Relaxed structures: Cu(111) on TiO2(001) (anatase structure)

The metal film is strained to fit the substrate, and the learned potential PET-MAD placed it. DFT then relaxed the substrate's upper half and the film's two nearest planes, with the rest of the film rigid.

The substrate's slab alone (48 O and 24 Ti atoms), relaxed in r2SCAN+rVV10:
72
Lattice="-7.5513 0 0 -3.7757 -11.327 0 0 0 27.2812" pbc="T T F"
O -7.551 -9.641 5.5
O -3.775 -9.641 5.5
O -7.551 -5.865 5.5
O -3.775 -5.865 5.5
O -7.551 -2.09 5.5
O -3.775 -2.09 5.5
Ti -7.551 -11.29 6.056
Ti -3.775 -11.29 6.056
Ti -7.551 -7.514 6.056
Ti -3.775 -7.514 6.056
Ti -7.551 -3.739 6.056
Ti -3.775 -3.739 6.056
O -9.439 -7.745 6.418
O -5.663 -7.745 6.418
O -5.663 -3.97 6.418
O -1.887 -3.97 6.418
O -5.663 -0.194 6.418
O -1.887 -0.194 6.418
O -7.551 -11.235 7.98
O -3.775 -11.235 7.98
O -7.551 -7.46 7.98
O -3.775 -7.46 7.98
O -7.551 -3.684 7.98
O -3.775 -3.684 7.98
Ti -9.438 -7.584 8.373
Ti -5.662 -7.584 8.373
Ti -5.662 -3.809 8.373
Ti -1.887 -3.809 8.373
Ti -5.662 -0.033 8.373
Ti -1.887 -0.033 8.373
O -9.439 -9.439 8.784
O -5.663 -9.439 8.784
O -5.663 -5.663 8.784
O -1.888 -5.663 8.784
O -5.663 -1.888 8.784
O -1.888 -1.888 8.784
O -9.439 -7.551 10.367
O -5.663 -7.551 10.367
O -5.663 -3.776 10.367
O -1.888 -3.776 10.367
O -5.663 0 10.367
O -1.888 0 10.367
Ti -9.439 -9.473 10.777
Ti -5.663 -9.473 10.777
Ti -9.439 -5.697 10.777
Ti -5.663 -5.697 10.777
Ti -5.663 -1.921 10.777
Ti -1.888 -1.921 10.777
O -7.551 -9.348 11.169
O -3.776 -9.348 11.169
O -7.551 -5.572 11.169
O -3.776 -5.572 11.169
O -7.551 -1.796 11.169
O -3.775 -1.796 11.169
O -9.439 -9.634 12.731
O -5.663 -9.634 12.731
O -9.439 -5.859 12.731
O -5.663 -5.859 12.731
O -5.663 -2.083 12.731
O -1.887 -2.083 12.731
Ti -7.551 -9.404 13.093
Ti -3.775 -9.404 13.093
Ti -7.551 -5.628 13.093
Ti -3.775 -5.628 13.093
Ti -7.551 -1.853 13.093
Ti -3.775 -1.853 13.093
O -7.551 -7.755 13.649
O -3.775 -7.755 13.649
O -7.551 -3.979 13.649
O -3.775 -3.979 13.649
O -7.551 -0.203 13.649
O -3.775 -0.203 13.649

The strained film alone (60 Cu atoms), relaxed in r2SCAN+rVV10:
60
Lattice="-7.5513 0 0 -3.7757 -11.327 0 0 0 27.2812" pbc="T T F"
Cu -10.15 -10.018 16.026
Cu -7.633 -10.018 16.026
Cu -5.116 -10.018 16.026
Cu -8.892 -7.752 16.026
Cu -6.375 -7.752 16.026
Cu -3.858 -7.752 16.026
Cu -7.633 -5.487 16.026
Cu -5.116 -5.487 16.026
Cu -2.599 -5.487 16.026
Cu -6.375 -3.222 16.026
Cu -3.858 -3.222 16.026
Cu -1.341 -3.222 16.026
Cu -7.633 -0.956 16.026
Cu -5.116 -0.956 16.026
Cu -2.599 -0.956 16.026
Cu -8.893 -10.802 18.035
Cu -6.376 -10.802 18.035
Cu -3.859 -10.802 18.035
Cu -10.151 -8.537 18.035
Cu -7.634 -8.537 18.035
Cu -5.117 -8.537 18.035
Cu -8.893 -6.271 18.035
Cu -6.376 -6.271 18.035
Cu -3.859 -6.271 18.035
Cu -7.634 -4.006 18.035
Cu -5.117 -4.006 18.035
Cu -2.6 -4.006 18.035
Cu -6.376 -1.74 18.035
Cu -3.859 -1.74 18.035
Cu -1.342 -1.74 18.035
Cu -8.893 -9.319 20.058
Cu -6.376 -9.319 20.058
Cu -3.859 -9.319 20.058
Cu -7.635 -7.053 20.058
Cu -5.118 -7.053 20.058
Cu -2.601 -7.053 20.058
Cu -8.893 -4.788 20.058
Cu -6.376 -4.788 20.058
Cu -3.859 -4.788 20.058
Cu -7.635 -2.522 20.058
Cu -5.118 -2.522 20.058
Cu -2.601 -2.522 20.058
Cu -6.376 -0.257 20.058
Cu -3.859 -0.257 20.058
Cu -1.342 -0.257 20.058
Cu -10.152 -10.074 22.114
Cu -7.635 -10.074 22.114
Cu -5.118 -10.074 22.114
Cu -8.893 -7.808 22.114
Cu -6.376 -7.808 22.114
Cu -3.859 -7.808 22.114
Cu -7.635 -5.543 22.114
Cu -5.118 -5.543 22.114
Cu -2.601 -5.543 22.114
Cu -6.376 -3.278 22.114
Cu -3.859 -3.278 22.114
Cu -1.342 -3.278 22.114
Cu -7.635 -1.012 22.114
Cu -5.118 -1.012 22.114
Cu -2.601 -1.012 22.114
